Relaxed surfaces of Sn4FO7 (Imm2)

Miller indices refer to the conventional cell with roughly a = 6.8 Å, b = 6.5 Å, c = 6.9 Å. A slab's termination, or an adsorbate's site, needn't be the most stable one. Unless it was free, the lattice is the bulk crystal's, which may come from another functional.

A (001) slab (3 F, 21 O and 12 Sn atoms), relaxed in r2SCAN with the first 12 atoms held:
36
Lattice="6.5475 0 0 0 6.7528 0 0 0 24.0609" pbc="T T F"
O 0 3.376 10.617
O 3.274 3.376 10.79
Sn 3.274 0 11.975
O 1.633 1.314 12.05
O 4.915 1.314 12.05
Sn 1.564 3.376 11.959
Sn 4.983 3.376 11.959
O 1.633 5.439 12.05
O 4.915 5.439 12.05
Sn 0 0 12.208
O 0 3.376 13.351
F 3.274 3.376 13.444
O 3.274 0 7.17
O 0 0 7.455
Sn 1.728 0 8.388
Sn 4.819 0 8.388
O 1.667 2.092 8.545
O 4.88 2.092 8.545
O 1.667 4.661 8.545
O 4.88 4.661 8.545
Sn 0 3.376 8.574
Sn 3.274 3.376 8.763
O 3.274 0 9.892
F 0 0 10.098
O 3.274 0 14.023
O 0 0 14.198
Sn 0 3.376 15.376
Sn 1.694 0 15.494
Sn 4.854 0 15.494
O 1.544 2.064 15.614
O 5.004 2.064 15.614
O 1.544 4.689 15.614
O 5.004 4.689 15.614
Sn 3.274 3.376 16.442
O 3.274 0 16.698
F 0 0 16.774

A (001) slab (6 F, 42 O and 24 Sn atoms), relaxed in r2SCAN with the first 28 atoms held:
72
Lattice="6.7528 0 0 0 13.0951 0 0 0 24.7122" pbc="T T F"
O 3.376 0 10.524
O 3.376 6.548 10.524
F 3.376 3.274 10.617
F 3.376 9.821 10.617
O 0 3.274 11.269
O 0 9.821 11.269
O 0 0 11.442
O 0 6.548 11.442
Sn 3.376 0 12.627
Sn 0 1.71 12.61
Sn 0 4.838 12.61
Sn 3.376 6.548 12.627
Sn 0 8.257 12.61
Sn 0 11.385 12.61
O 2.063 1.641 12.701
O 4.69 1.641 12.701
O 2.063 4.907 12.701
O 4.69 4.907 12.701
O 2.063 8.189 12.701
O 4.69 8.189 12.701
O 2.063 11.454 12.701
O 4.69 11.454 12.701
Sn 3.376 3.274 12.859
Sn 3.376 9.821 12.859
O 0 3.274 14.002
O 0 9.821 14.002
F 0 0 14.095
F 0 6.548 14.095
F 0 0.003 7.339
O 3.376 0.001 7.832
O 3.376 6.547 7.809
O 3.376 3.268 8.022
O 3.376 9.828 8.022
Sn 3.376 1.562 9.011
Sn 3.376 4.976 8.991
Sn 3.376 8.119 8.991
Sn 3.376 11.533 9.012
Sn 0 3.245 9.249
O 1.274 4.903 9.172
O 5.478 4.903 9.172
O 1.275 8.187 9.172
O 5.477 8.187 9.172
Sn 0 9.851 9.245
Sn 0 0 9.258
O 1.301 1.656 9.304
O 5.452 1.656 9.304
O 1.302 11.443 9.305
O 5.451 11.443 9.305
Sn 0 6.547 9.384
O 3.376 6.601 14.686
O 3.376 13.042 14.688
O 3.376 3.277 14.926
O 3.376 9.819 14.891
Sn 3.376 1.476 16.039
Sn 0 3.275 16.023
Sn 3.376 5.072 16.04
Sn 0 9.82 16.007
Sn 3.376 8.164 16.183
Sn 3.376 11.479 16.18
O 1.309 8.284 16.323
O 5.443 8.284 16.323
O 1.31 11.354 16.323
O 5.443 11.354 16.323
O 1.358 1.78 16.375
O 5.395 1.78 16.375
O 1.356 4.773 16.374
O 5.397 4.773 16.374
Sn 0 6.607 17.16
Sn 0 13.034 17.153
O 3.376 6.561 17.362
O 3.376 13.081 17.361
F 3.376 9.82 17.495

A (013) slab (5 F, 35 O and 20 Sn atoms), relaxed in r2SCAN with the first 23 atoms held:
60
Lattice="6.7528 0 0 3.3764 10.4188 0 0 0 25.5977" pbc="T T F"
Sn 6.753 6.227 10.825
F 3.376 9.725 10.897
Sn 3.376 4.669 11.112
O 5.439 4.635 11.221
O 8.067 4.635 11.221
O 6.753 9.943 11.511
Sn 6.753 3.063 11.698
O 3.376 6.608 11.902
Sn 3.376 1.446 12.253
O 1.314 1.541 12.316
O 5.439 1.541 12.316
O 6.753 6.914 12.766
Sn 6.753 0.055 13.01
F 3.376 3.553 13.082
Sn 6.753 8.916 13.297
O 4.69 8.882 13.406
O 8.816 8.882 13.406
O 6.753 3.771 13.696
Sn 3.376 7.31 13.883
O 3.376 0.436 14.087
Sn 6.753 5.693 14.438
O 2.063 5.788 14.501
O 4.69 5.788 14.501
O 6.753 1.406 7.227
O 1.967 3.339 8.002
O 4.786 3.339 8.002
Sn 6.753 3.198 8.133
O 3.376 8.767 8.424
Sn 3.376 2.096 8.608
Sn 6.753 0.27 8.804
F 6.753 5.221 8.906
O 2.11 0.339 8.984
O 4.643 0.339 8.984
O 3.376 5.659 9.413
Sn 6.753 9.287 9.61
O 6.753 2.157 9.897
Sn 3.376 7.534 9.938
O 5.475 7.721 10.134
O 8.031 7.721 10.134
O 3.376 2.652 10.618
O 6.753 0.794 14.906
F 6.753 7.774 15.1
Sn 3.376 4.394 15.377
Sn 6.753 2.764 15.513
O 2.092 2.759 15.632
O 4.661 2.759 15.632
O 3.376 8.146 15.76
Sn 3.376 1.125 15.972
O 6.753 4.7 16.21
Sn 3.376 10.077 16.688
O 5.418 10.298 16.783
O 8.087 10.298 16.783
O 3.376 5.169 17.176
F 6.753 1.766 17.311
Sn 3.376 7.13 17.542
O 5.42 7.076 17.87
O 8.085 7.076 17.87
Sn 6.753 5.492 18.239
Sn 6.753 8.848 18.226
O 3.376 8.978 18.329

A (011) slab (6 F, 42 O and 24 Sn atoms), relaxed in r2SCAN with the first 26 atoms held:
72
Lattice="6.7528 0 0 0 9.5519 0 0 0 28.5819" pbc="T T F"
Sn 3.376 2.482 11.907
Sn 0 7.258 11.907
F 0 3.551 12.914
F 3.376 8.327 12.914
Sn 0 1.298 13.141
Sn 3.376 6.074 13.141
O 2.063 1.412 13.153
O 4.69 1.412 13.153
O 1.314 6.188 13.153
O 5.439 6.188 13.153
O 3.376 4.025 13.36
O 0 8.801 13.36
Sn 3.376 0.408 14.451
Sn 0 5.184 14.451
O 0 1.239 15.234
O 3.376 6.015 15.234
Sn 3.376 3.93 15.419
Sn 0 8.706 15.419
O 1.314 3.949 15.531
O 5.439 3.949 15.531
O 2.063 8.725 15.531
O 4.69 8.725 15.531
O 3.376 1.907 15.862
O 0 6.683 15.862
Sn 0 2.77 16.675
Sn 3.376 7.546 16.675
Sn 0 2.25 7.225
F 3.376 3.151 8.28
F 0 7.912 8.322
O 1.298 1.082 8.433
O 5.454 1.082 8.433
Sn 3.376 1.023 8.516
O 1.942 5.782 8.451
O 4.811 5.782 8.451
Sn 0 5.832 8.624
O 3.376 8.593 8.63
O 0 3.716 8.688
Sn 3.376 4.881 9.529
Sn 0 0.013 9.64
O 3.376 0.919 10.58
Sn 3.376 8.332 10.567
Sn 0 3.569 10.692
O 0 5.65 10.657
O 2.063 3.638 10.793
O 4.69 3.638 10.793
O 1.308 8.411 10.798
O 5.445 8.411 10.798
O 0 1.553 11.111
O 3.376 6.345 11.095
F 3.376 3.853 17.534
F 0 8.6 17.545
Sn 3.376 1.658 17.892
O 1.306 1.759 17.885
O 5.447 1.759 17.885
Sn 0 6.46 17.944
O 2.076 6.513 17.866
O 4.676 6.513 17.866
O 0 4.375 17.95
O 3.376 9.162 17.967
Sn 3.376 5.737 19.371
Sn 0 0.866 19.478
O 3.376 1.667 19.875
O 0 6.26 19.893
Sn 0 4.285 19.992
Sn 3.376 9.059 20.04
O 2.085 4.373 20.175
O 4.668 4.373 20.175
O 1.421 9.27 20.188
O 5.332 9.27 20.188
O 3.376 7.193 20.636
O 0 2.468 20.667
Sn 3.376 3.134 21.333

A (103) slab (5 F, 35 O and 20 Sn atoms), relaxed in r2SCAN with the first 22 atoms held:
60
Lattice="6.5475 0 0 -3.2738 10.7095 0 0 0 25.8915" pbc="T T F"
O -1.641 9.465 11.525
O 1.641 9.465 11.525
O 0 3.657 11.693
Sn 3.274 0.022 11.881
O 3.274 3.6 11.857
O 3.274 7.092 12.086
Sn 3.274 10.656 12.101
F 0 7.062 12.174
O 1.633 1.24 12.378
O 4.915 1.24 12.378
Sn 1.564 3.221 12.962
Sn 4.983 3.221 12.962
O 1.633 5.142 13.718
O 4.915 5.142 13.718
O 0 10.044 13.886
O 3.274 9.987 14.049
Sn 3.274 6.409 14.074
O 0 2.769 14.278
Sn 0 6.334 14.294
F 3.274 2.739 14.366
O -1.633 7.627 14.571
O 1.633 7.627 14.571
O -1.622 7.704 7.054
O 1.622 7.704 7.054
O 3.274 1.566 7.354
O 0 1.767 7.746
Sn 0 8.697 7.741
Sn 3.274 8.696 7.669
O -1.659 10.007 8.095
O 1.659 10.007 8.095
Sn 1.739 1.298 8.557
Sn 4.809 1.298 8.557
Sn 0 4.47 8.926
O 1.751 3.194 9.348
O 4.797 3.194 9.348
O 3.274 8.087 9.601
O 0 7.981 9.7
O 3.274 0.745 9.972
Sn 3.274 4.347 9.995
O -1.723 5.665 10.133
O 1.723 5.665 10.133
F 0 0.656 10.159
Sn -1.703 7.547 10.777
Sn 1.703 7.547 10.777
Sn -1.573 9.593 15.207
Sn 1.573 9.593 15.207
O 3.274 5.64 16.006
O 1.524 0.727 16.054
O 5.023 0.727 16.054
Sn 0 2.07 16.156
O 0 5.678 16.233
F 3.274 9.017 16.385
O 0 9.328 16.436
O 1.518 3.112 17
O 5.03 3.112 17
Sn 3.274 1.312 17.292
Sn 1.709 5.058 17.323
Sn 4.838 5.058 17.323
F 0 5.143 18.646
O 3.274 5.14 18.569
